Relaxed structures: Fm-3m Ag(110) on P63/mmc MnTe(0001)

5 cells of Ag(110) on 4 of MnTe(0001), with [001] along [2-1-10]; the film is strained by +0.7% and −1.3% in the plane and +0.2% along its normal. The learned potential PET-MAD placed the film on the substrate, for up to three pairs of terminations. DFT then relaxed up to 6 Å on each side of the interface, with the rest of the substrate held and the rest of the film rigid, and the same atoms of each slab alone.

The strained slab of Fm-3m Ag(110) alone (Ag40), relaxed in r2SCAN+rVV10:
40
Lattice="-2.0563 3.5617 0 -12.3379 -7.1233 0 0 0 23.04" pbc="T T F"
Ag -13.568 -3.099 6.548
Ag -11.1 -1.675 6.549
Ag -8.633 -0.249 6.549
Ag -6.166 1.175 6.55
Ag -3.697 2.6 6.551
Ag -11.305 -4.168 7.874
Ag -8.837 -2.744 7.875
Ag -6.37 -1.319 7.875
Ag -3.902 0.106 7.873
Ag -1.434 1.531 7.876
Ag -13.565 -3.1 9.375
Ag -11.096 -1.677 9.378
Ag -8.628 -0.252 9.376
Ag -6.162 1.175 9.378
Ag -3.695 2.599 9.378
Ag -11.302 -4.17 10.796
Ag -8.834 -2.746 10.798
Ag -6.367 -1.321 10.796
Ag -3.899 0.105 10.798
Ag -1.431 1.53 10.798
Ag -13.563 -3.102 12.245
Ag -11.096 -1.677 12.245
Ag -8.628 -0.252 12.245
Ag -6.16 1.172 12.245
Ag -3.693 2.597 12.245
Ag -11.298 -4.167 13.668
Ag -8.83 -2.743 13.668
Ag -6.363 -1.318 13.668
Ag -3.895 0.107 13.668
Ag -1.427 1.531 13.668
Ag -13.563 -3.1 15.169
Ag -11.095 -1.675 15.169
Ag -8.627 -0.25 15.169
Ag -6.16 1.174 15.169
Ag -3.692 2.599 15.169
Ag -11.302 -4.168 16.492
Ag -8.835 -2.744 16.492
Ag -6.367 -1.319 16.492
Ag -3.899 0.106 16.492
Ag -1.432 1.53 16.492
